Relaxed structures from a DFT study of CH3CH2I adsorbed on Mo(110)

They can include metastable forms and reference structures, such as a clean host or a free molecule. Learned potentials proposed many of the starting structures, and made any amorphous part.

A slab (C2H5IMo64), relaxed in rev-vdW-DF2 with the first 32 atoms held:
72
Lattice="10.9074 0 0 -3.6358 10.2836 0 0 0 25" pbc="T T F"
Mo 0 0 6
Mo 2.727 0 6
Mo 5.454 0 6
Mo 8.181 0 6
Mo -0.909 2.571 6
Mo 1.818 2.571 6
Mo 4.545 2.571 6
Mo 7.272 2.571 6
Mo -1.818 5.142 6
Mo 0.909 5.142 6
Mo 3.636 5.142 6
Mo 6.363 5.142 6
Mo -2.727 7.713 6
Mo 0 7.713 6
Mo 2.727 7.713 6
Mo 5.454 7.713 6
Mo 0.909 1.285 8.226
Mo 3.636 1.285 8.226
Mo 6.363 1.285 8.226
Mo 9.089 1.285 8.226
Mo 0 3.856 8.226
Mo 2.727 3.856 8.226
Mo 5.454 3.856 8.226
Mo 8.181 3.856 8.226
Mo -0.909 6.427 8.226
Mo 1.818 6.427 8.226
Mo 4.545 6.427 8.226
Mo 7.272 6.427 8.226
Mo -1.818 8.998 8.226
Mo 0.909 8.998 8.226
Mo 3.636 8.998 8.226
Mo 6.363 8.998 8.226
Mo -0.001 0.001 10.46
Mo 2.727 0.001 10.465
Mo 8.183 0 10.453
Mo 1.816 2.573 10.458
Mo 4.532 2.565 10.452
Mo 7.265 2.579 10.482
Mo 9.996 2.575 10.461
Mo -1.809 5.146 10.462
Mo 0.911 5.141 10.459
Mo 3.642 5.137 10.464
Mo 6.366 5.137 10.474
Mo -2.727 7.719 10.46
Mo 0 7.715 10.469
Mo 2.73 7.711 10.459
Mo 5.454 7.714 10.454
Mo 1.818 10.283 10.465
Mo 0.912 1.285 12.6
Mo 3.616 1.285 12.593
Mo 6.369 1.258 12.587
Mo 9.1 1.272 12.603
Mo -0.001 3.86 12.608
Mo 2.732 3.853 12.604
Mo 5.409 3.887 12.649
Mo -0.892 6.428 12.602
Mo 1.821 6.427 12.6
Mo 4.531 6.458 12.609
Mo 7.275 6.479 12.57
Mo -1.816 9 12.605
Mo 0.9 8.994 12.601
Mo 3.648 8.983 12.596
Mo 6.359 9.009 12.608
Mo 8.244 3.813 12.657
H 6.772 1.03 14.993
I 6.822 4.349 15.029
H 5.218 1.505 15.775
C 6.292 1.346 15.951
C 6.973 2.546 16.519
H 6.405 0.471 16.615
H 8.059 2.456 16.638
H 6.496 2.982 17.404

A slab (C2H5IMo64), relaxed in rev-vdW-DF2 with the first 32 atoms held:
72
Lattice="10.9074 0 0 -3.6358 10.2836 0 0 0 25" pbc="T T F"
Mo 0 0 6
Mo 2.727 0 6
Mo 5.454 0 6
Mo 8.181 0 6
Mo -0.909 2.571 6
Mo 1.818 2.571 6
Mo 4.545 2.571 6
Mo 7.272 2.571 6
Mo -1.818 5.142 6
Mo 0.909 5.142 6
Mo 3.636 5.142 6
Mo 6.363 5.142 6
Mo -2.727 7.713 6
Mo 0 7.713 6
Mo 2.727 7.713 6
Mo 5.454 7.713 6
Mo 0.909 1.285 8.226
Mo 3.636 1.285 8.226
Mo 6.363 1.285 8.226
Mo 9.089 1.285 8.226
Mo 0 3.856 8.226
Mo 2.727 3.856 8.226
Mo 5.454 3.856 8.226
Mo 8.181 3.856 8.226
Mo -0.909 6.427 8.226
Mo 1.818 6.427 8.226
Mo 4.545 6.427 8.226
Mo 7.272 6.427 8.226
Mo -1.818 8.998 8.226
Mo 0.909 8.998 8.226
Mo 3.636 8.998 8.226
Mo 6.363 8.998 8.226
Mo -0.001 0.001 10.467
Mo 2.729 -0.001 10.461
Mo 5.452 0.002 10.455
Mo 8.18 0.004 10.462
Mo -0.908 2.571 10.466
Mo 1.819 2.571 10.466
Mo 4.549 2.568 10.451
Mo 7.271 2.571 10.461
Mo 0.894 5.138 10.451
Mo 6.36 5.146 10.461
Mo 9.087 5.144 10.459
Mo 3.632 5.151 10.477
Mo -2.725 7.712 10.46
Mo 0.005 7.709 10.463
Mo 2.73 7.708 10.475
Mo 5.464 7.718 10.459
Mo 0.903 1.284 12.607
Mo 3.644 1.276 12.605
Mo 6.358 1.294 12.608
Mo 9.094 1.286 12.606
Mo 2.729 3.823 12.563
Mo 5.46 3.837 12.605
Mo -0.016 3.857 12.598
Mo 8.183 3.854 12.599
Mo -0.902 6.424 12.604
Mo 7.267 6.43 12.606
Mo -1.818 9.001 12.6
Mo 0.901 9.024 12.607
Mo 3.637 9.041 12.572
Mo 6.377 8.998 12.603
Mo 4.603 6.384 12.655
Mo 1.768 6.459 12.652
I 3.165 6.677 15.066
H 3.606 4.021 15.465
H 1.077 4.245 15.67
C 3.128 4.684 16.202
C 1.717 4.315 16.566
H 1.708 3.322 17.047
H 3.796 4.879 17.05
H 1.265 5.034 17.265

A slab (C2H5IMo64), relaxed in rev-vdW-DF2 with the first 32 atoms held:
72
Lattice="10.9074 0 0 -3.6358 10.2836 0 0 0 25" pbc="T T F"
Mo 0 0 6
Mo 2.727 0 6
Mo 5.454 0 6
Mo 8.181 0 6
Mo -0.909 2.571 6
Mo 1.818 2.571 6
Mo 4.545 2.571 6
Mo 7.272 2.571 6
Mo -1.818 5.142 6
Mo 0.909 5.142 6
Mo 3.636 5.142 6
Mo 6.363 5.142 6
Mo -2.727 7.713 6
Mo 0 7.713 6
Mo 2.727 7.713 6
Mo 5.454 7.713 6
Mo 0.909 1.285 8.226
Mo 3.636 1.285 8.226
Mo 6.363 1.285 8.226
Mo 9.089 1.285 8.226
Mo 0 3.856 8.226
Mo 2.727 3.856 8.226
Mo 5.454 3.856 8.226
Mo 8.181 3.856 8.226
Mo -0.909 6.427 8.226
Mo 1.818 6.427 8.226
Mo 4.545 6.427 8.226
Mo 7.272 6.427 8.226
Mo -1.818 8.998 8.226
Mo 0.909 8.998 8.226
Mo 3.636 8.998 8.226
Mo 6.363 8.998 8.226
Mo 2.726 0 10.46
Mo 5.455 0 10.466
Mo 8.181 0 10.467
Mo -0.913 2.58 10.476
Mo 1.815 2.575 10.46
Mo 4.543 2.573 10.459
Mo 7.257 2.568 10.453
Mo -1.814 5.137 10.476
Mo 0.92 5.149 10.457
Mo 3.638 5.14 10.46
Mo 6.368 5.138 10.463
Mo -2.728 7.714 10.454
Mo 0 7.717 10.462
Mo 2.726 7.714 10.467
Mo 5.456 7.712 10.462
Mo -3.631 10.281 10.452
Mo 0.917 1.265 12.605
Mo 3.639 1.283 12.598
Mo 6.346 1.285 12.6
Mo 9.088 1.252 12.563
Mo 2.723 3.859 12.606
Mo 5.461 3.851 12.605
Mo 1.834 6.426 12.602
Mo 4.544 6.43 12.6
Mo -0.91 6.47 12.573
Mo 7.265 6.452 12.607
Mo -1.823 9.006 12.608
Mo 0.912 8.998 12.605
Mo 3.63 8.997 12.608
Mo 6.371 8.988 12.605
Mo 0.059 3.815 12.652
Mo 8.13 3.888 12.652
I -1.358 4.086 15.063
H 9.139 1.414 15.463
H 0.769 1.656 15.532
C 9.653 2.077 16.176
C 0.172 1.706 16.461
H 0.211 0.704 16.921
H 9.03 2.264 17.06
H 0.658 2.416 17.146

A slab (C2H5IMo64), relaxed in rev-vdW-DF2 with the first 32 atoms held:
72
Lattice="10.9074 0 0 -3.6358 10.2836 0 0 0 25" pbc="T T F"
Mo 0 0 6
Mo 2.727 0 6
Mo 5.454 0 6
Mo 8.181 0 6
Mo -0.909 2.571 6
Mo 1.818 2.571 6
Mo 4.545 2.571 6
Mo 7.272 2.571 6
Mo -1.818 5.142 6
Mo 0.909 5.142 6
Mo 3.636 5.142 6
Mo 6.363 5.142 6
Mo -2.727 7.713 6
Mo 0 7.713 6
Mo 2.727 7.713 6
Mo 5.454 7.713 6
Mo 0.909 1.285 8.226
Mo 3.636 1.285 8.226
Mo 6.363 1.285 8.226
Mo 9.089 1.285 8.226
Mo 0 3.856 8.226
Mo 2.727 3.856 8.226
Mo 5.454 3.856 8.226
Mo 8.181 3.856 8.226
Mo -0.909 6.427 8.226
Mo 1.818 6.427 8.226
Mo 4.545 6.427 8.226
Mo 7.272 6.427 8.226
Mo -1.818 8.998 8.226
Mo 0.909 8.998 8.226
Mo 3.636 8.998 8.226
Mo 6.363 8.998 8.226
Mo 0.002 -0.001 10.459
Mo 2.725 0.001 10.46
Mo 5.455 -0.001 10.467
Mo 8.18 0.001 10.466
Mo 1.812 2.575 10.463
Mo 4.544 2.573 10.462
Mo 7.271 2.572 10.467
Mo 10 2.556 10.452
Mo -1.808 5.141 10.476
Mo 0.903 5.144 10.475
Mo 3.638 5.141 10.454
Mo 6.359 5.145 10.452
Mo -2.722 7.712 10.46
Mo 0.003 7.725 10.457
Mo 2.731 7.714 10.462
Mo 5.454 7.712 10.46
Mo 0.902 1.291 12.605
Mo 3.638 1.286 12.6
Mo 6.363 1.28 12.608
Mo 9.095 1.27 12.6
Mo 8.15 3.844 12.564
Mo 2.752 3.859 12.607
Mo 5.442 3.861 12.605
Mo 1.859 6.441 12.573
Mo 4.554 6.425 12.608
Mo 7.25 6.428 12.605
Mo -1.814 8.996 12.605
Mo 0.902 9.013 12.602
Mo 3.635 9.002 12.605
Mo 6.36 9.001 12.598
Mo 0.046 3.82 12.652
Mo -0.967 6.47 12.651
I -0.233 5.228 15.062
H 8.283 3.969 15.473
H 7.687 6.447 15.529
C 8.744 4.674 16.181
C 7.931 5.904 16.461
H 6.971 5.619 16.925
H 9.127 4.152 17.067
H 8.445 6.599 17.14

A slab (C2H5IMo64), relaxed in rev-vdW-DF2 with the first 32 atoms held:
72
Lattice="10.9074 0 0 -3.6358 10.2836 0 0 0 25" pbc="T T F"
Mo 0 0 6
Mo 2.727 0 6
Mo 5.454 0 6
Mo 8.181 0 6
Mo -0.909 2.571 6
Mo 1.818 2.571 6
Mo 4.545 2.571 6
Mo 7.272 2.571 6
Mo -1.818 5.142 6
Mo 0.909 5.142 6
Mo 3.636 5.142 6
Mo 6.363 5.142 6
Mo -2.727 7.713 6
Mo 0 7.713 6
Mo 2.727 7.713 6
Mo 5.454 7.713 6
Mo 0.909 1.285 8.226
Mo 3.636 1.285 8.226
Mo 6.363 1.285 8.226
Mo 9.089 1.285 8.226
Mo 0 3.856 8.226
Mo 2.727 3.856 8.226
Mo 5.454 3.856 8.226
Mo 8.181 3.856 8.226
Mo -0.909 6.427 8.226
Mo 1.818 6.427 8.226
Mo 4.545 6.427 8.226
Mo 7.272 6.427 8.226
Mo -1.818 8.998 8.226
Mo 0.909 8.998 8.226
Mo 3.636 8.998 8.226
Mo 6.363 8.998 8.226
Mo 0.002 0 10.466
Mo 5.453 0 10.461
Mo 8.182 0.001 10.466
Mo 1.815 2.58 10.477
Mo 4.542 2.575 10.461
Mo 7.269 2.573 10.459
Mo 9.984 2.567 10.451
Mo -1.813 5.138 10.463
Mo 0.912 5.137 10.475
Mo 3.646 5.147 10.459
Mo 6.365 5.141 10.46
Mo -2.725 7.712 10.461
Mo -0.002 7.715 10.455
Mo 2.726 7.717 10.462
Mo 5.453 7.713 10.467
Mo -0.904 10.28 10.451
Mo 0.911 1.252 12.562
Mo 3.642 1.266 12.605
Mo 6.365 1.283 12.599
Mo 9.074 1.286 12.598
Mo 5.449 3.859 12.606
Mo 8.187 3.853 12.604
Mo 4.559 6.427 12.603
Mo 7.272 6.43 12.6
Mo -0.917 6.453 12.607
Mo 1.819 6.471 12.572
Mo -1.809 8.989 12.605
Mo 0.904 9.007 12.608
Mo 3.64 8.999 12.606
Mo 6.356 8.996 12.607
Mo 2.786 3.813 12.655
Mo -0.05 3.889 12.652
I 1.347 4.106 15.066
H 1.779 1.448 15.464
H 10.158 1.68 15.658
C 1.3 2.112 16.2
C -0.114 1.748 16.557
H -0.129 0.755 17.038
H 1.965 2.304 17.051
H -0.567 2.468 17.254
